Relaxed surfaces of Lu2AgAl3 (R-3m)

Miller indices refer to the conventional cell with roughly a = 5.5 Å, c = 13.2 Å. A slab's termination, or an adsorbate's site, needn't be the most stable one. Unless it was free, the lattice is the bulk crystal's, which may come from another functional.

A (02-21) slab (8 Ag, 24 Al and 16 Lu atoms), relaxed in r2SCAN:
48
Lattice="5.5045 0 0 0 17.8737 0 0 0 24.6222" pbc="T T F"
Ag 0 0.009 7.906
Lu 2.752 13.736 8.531
Lu 0 4.907 8.565
Al 2.752 6.622 8.748
Al 0 15.4 8.652
Al 1.357 2.059 8.838
Al 4.147 2.059 8.838
Al 1.411 10.887 8.897
Al 4.093 10.887 8.897
Lu 2.752 17.061 9.037
Lu 0 8.115 9.157
Ag 2.752 4.082 9.892
Ag 0 12.953 9.891
Lu 2.752 8.922 10.917
Lu 0 17.86 10.869
Al 1.375 14.985 11.043
Al 4.13 14.985 11.043
Al 2.752 1.609 11.133
Al 1.384 6.061 11.123
Al 4.121 6.061 11.123
Al 0 10.509 11.199
Lu 0 3.221 11.427
Lu 2.752 12.141 11.463
Ag 2.752 17.028 12.245
Ag 0 8.087 12.377
Lu 2.752 4.021 13.195
Lu 0 12.974 13.159
Al 2.752 14.606 13.423
Al 1.368 1.181 13.499
Al 4.136 1.181 13.499
Al 0 5.633 13.489
Al 1.377 10.13 13.58
Al 4.127 10.13 13.58
Lu 0 16.193 13.706
Lu 2.752 7.255 13.753
Ag 0 3.16 14.731
Ag 2.752 12.162 14.731
Lu 2.752 17 15.465
Lu 0 8.054 15.585
Al 1.341 14.229 15.725
Al 4.163 14.229 15.725
Al 1.395 5.183 15.784
Al 4.11 5.183 15.784
Al 0 0.62 15.875
Al 2.752 9.716 15.97
Lu 2.752 2.335 16.057
Lu 0 11.379 16.091
Ag 2.752 7.232 16.716

A (02-21) slab with Cl added as an adsorbate (8 Ag, 24 Al, 1 Cl and 16 Lu atoms), relaxed in r2SCAN with the first 33 atoms held:
49
Lattice="5.5045 0 0 0 17.8737 0 0 0 24.6222" pbc="T T F"
Ag 0 0.009 6.656
Lu 0 4.907 7.315
Lu 2.752 13.736 7.281
Al 0 15.4 7.402
Al 2.752 6.622 7.498
Al 1.357 2.059 7.588
Al 4.147 2.059 7.588
Al 1.411 10.887 7.647
Al 4.093 10.887 7.647
Lu 2.752 17.061 7.787
Lu 0 8.115 7.907
Ag 2.752 4.082 8.642
Ag 0 12.953 8.641
Lu 0 17.86 9.619
Lu 2.752 8.922 9.667
Al 1.375 14.985 9.793
Al 4.13 14.985 9.793
Al 2.752 1.609 9.883
Al 1.384 6.061 9.873
Al 4.121 6.061 9.873
Al 0 10.509 9.949
Lu 0 3.221 10.177
Lu 2.752 12.141 10.213
Ag 2.752 17.028 10.995
Ag 0 8.087 11.127
Lu 2.752 4.021 11.945
Lu 0 12.974 11.909
Al 1.368 1.181 12.249
Al 4.136 1.181 12.249
Al 0 5.633 12.239
Al 2.752 14.606 12.173
Al 1.377 10.13 12.33
Al 4.127 10.13 12.33
Lu 2.752 7.258 12.499
Lu 0 16.186 12.463
Ag 0.001 3.152 13.518
Ag 2.752 12.162 13.48
Lu 0.001 8.057 14.332
Lu 2.751 16.964 14.346
Al 5.504 0.585 14.438
Al 1.398 5.189 14.533
Al 4.106 5.187 14.533
Al 1.34 14.218 14.478
Al 4.163 14.219 14.478
Al 2.752 9.72 14.724
Lu 2.752 2.33 14.822
Lu 0 11.376 14.851
Ag 2.756 7.238 15.465
Cl 2.752 0.474 16.63

A (02-21) slab with Cl added as an adsorbate (8 Ag, 24 Al, 1 Cl and 16 Lu atoms), relaxed in r2SCAN with the first 33 atoms held:
49
Lattice="5.5045 0 0 0 17.8737 0 0 0 24.6222" pbc="T T F"
Ag 0 0.009 6.656
Lu 0 4.907 7.315
Lu 2.752 13.736 7.281
Al 0 15.4 7.402
Al 2.752 6.622 7.498
Al 1.357 2.059 7.588
Al 4.147 2.059 7.588
Al 1.411 10.887 7.647
Al 4.093 10.887 7.647
Lu 2.752 17.061 7.787
Lu 0 8.115 7.907
Ag 2.752 4.082 8.642
Ag 0 12.953 8.641
Lu 0 17.86 9.619
Lu 2.752 8.922 9.667
Al 1.375 14.985 9.793
Al 4.13 14.985 9.793
Al 2.752 1.609 9.883
Al 1.384 6.061 9.873
Al 4.121 6.061 9.873
Al 0 10.509 9.949
Lu 0 3.221 10.177
Lu 2.752 12.141 10.213
Ag 2.752 17.028 10.995
Ag 0 8.087 11.127
Lu 2.752 4.021 11.945
Lu 0 12.974 11.909
Al 1.368 1.181 12.249
Al 4.136 1.181 12.249
Al 0 5.633 12.239
Al 2.752 14.606 12.173
Al 1.377 10.13 12.33
Al 4.127 10.13 12.33
Lu 0 16.193 12.448
Lu 2.752 7.257 12.518
Ag 0 3.159 13.482
Ag 2.752 12.161 13.519
Lu 2.752 16.996 14.213
Al 1.397 5.163 14.533
Al 4.107 5.163 14.533
Lu 0 8.047 14.47
Al 2.752 9.659 14.544
Al 1.343 14.238 14.48
Al 4.161 14.237 14.48
Al 0 0.619 14.624
Lu 2.752 2.327 14.815
Lu 0 11.382 14.853
Ag 2.752 7.194 15.456
Cl 5.498 9.592 16.702

A (02-21) slab with OH added as an adsorbate (8 Ag, 24 Al, 1 H, 16 Lu and 1 O atoms), relaxed in r2SCAN with the first 33 atoms held:
50
Lattice="5.5045 0 0 0 17.8737 0 0 0 24.6222" pbc="T T F"
Ag 0 0.009 6.656
Lu 0 4.907 7.315
Lu 2.752 13.736 7.281
Al 0 15.4 7.402
Al 2.752 6.622 7.498
Al 1.357 2.059 7.588
Al 4.147 2.059 7.588
Al 1.411 10.887 7.647
Al 4.093 10.887 7.647
Lu 2.752 17.061 7.787
Lu 0 8.115 7.907
Ag 2.752 4.082 8.642
Ag 0 12.953 8.641
Lu 0 17.86 9.619
Lu 2.752 8.922 9.667
Al 1.375 14.985 9.793
Al 4.13 14.985 9.793
Al 2.752 1.609 9.883
Al 1.384 6.061 9.873
Al 4.121 6.061 9.873
Al 0 10.509 9.949
Lu 0 3.221 10.177
Lu 2.752 12.141 10.213
Ag 2.752 17.028 10.995
Ag 0 8.087 11.127
Lu 2.752 4.021 11.945
Lu 0 12.974 11.909
Al 1.368 1.181 12.249
Al 4.136 1.181 12.249
Al 0 5.633 12.239
Al 2.752 14.606 12.173
Al 1.377 10.13 12.33
Al 4.127 10.13 12.33
Lu 2.754 7.256 12.497
Lu 0.002 16.195 12.473
Ag 0.009 3.156 13.523
Ag 2.753 12.163 13.478
Lu 0.003 8.061 14.331
Lu 2.749 16.976 14.347
Al 5.483 0.586 14.427
Al 1.403 5.195 14.538
Al 4.114 5.2 14.536
Al 1.344 14.215 14.485
Al 4.167 14.212 14.484
Al 2.754 9.721 14.722
Lu 2.766 2.314 14.818
Lu 0.002 11.375 14.851
Ag 2.755 7.243 15.472
O 2.668 0.522 16.046
H 1.983 0.379 16.709

A (02-21) slab with OH added as an adsorbate (8 Ag, 24 Al, 1 H, 16 Lu and 1 O atoms), relaxed in r2SCAN with the first 33 atoms held:
50
Lattice="5.5045 0 0 0 17.8737 0 0 0 24.6222" pbc="T T F"
Ag 0 0.009 6.656
Lu 0 4.907 7.315
Lu 2.752 13.736 7.281
Al 0 15.4 7.402
Al 2.752 6.622 7.498
Al 1.357 2.059 7.588
Al 4.147 2.059 7.588
Al 1.411 10.887 7.647
Al 4.093 10.887 7.647
Lu 2.752 17.061 7.787
Lu 0 8.115 7.907
Ag 2.752 4.082 8.642
Ag 0 12.953 8.641
Lu 0 17.86 9.619
Lu 2.752 8.922 9.667
Al 1.375 14.985 9.793
Al 4.13 14.985 9.793
Al 2.752 1.609 9.883
Al 1.384 6.061 9.873
Al 4.121 6.061 9.873
Al 0 10.509 9.949
Lu 0 3.221 10.177
Lu 2.752 12.141 10.213
Ag 2.752 17.028 10.995
Ag 0 8.087 11.127
Lu 2.752 4.021 11.945
Lu 0 12.974 11.909
Al 1.368 1.181 12.249
Al 4.136 1.181 12.249
Al 0 5.633 12.239
Al 2.752 14.606 12.173
Al 1.377 10.13 12.33
Al 4.127 10.13 12.33
Lu 2.755 7.258 12.505
Lu 0.007 16.16 12.511
Ag 2.772 12.152 13.417
Ag 0.001 3.161 13.48
Lu 2.751 16.994 14.218
Lu 0.006 8.052 14.338
Al 4.085 14.273 14.392
Al 1.399 5.18 14.537
Al 4.11 5.179 14.536
Al 5.502 0.621 14.63
Al 1.358 14.181 14.591
Al 2.762 9.7 14.724
Lu 2.751 2.334 14.81
Lu 0.036 11.447 14.909
Ag 2.758 7.221 15.471
O 0.914 13.09 16.087
H 1.674 12.934 16.661
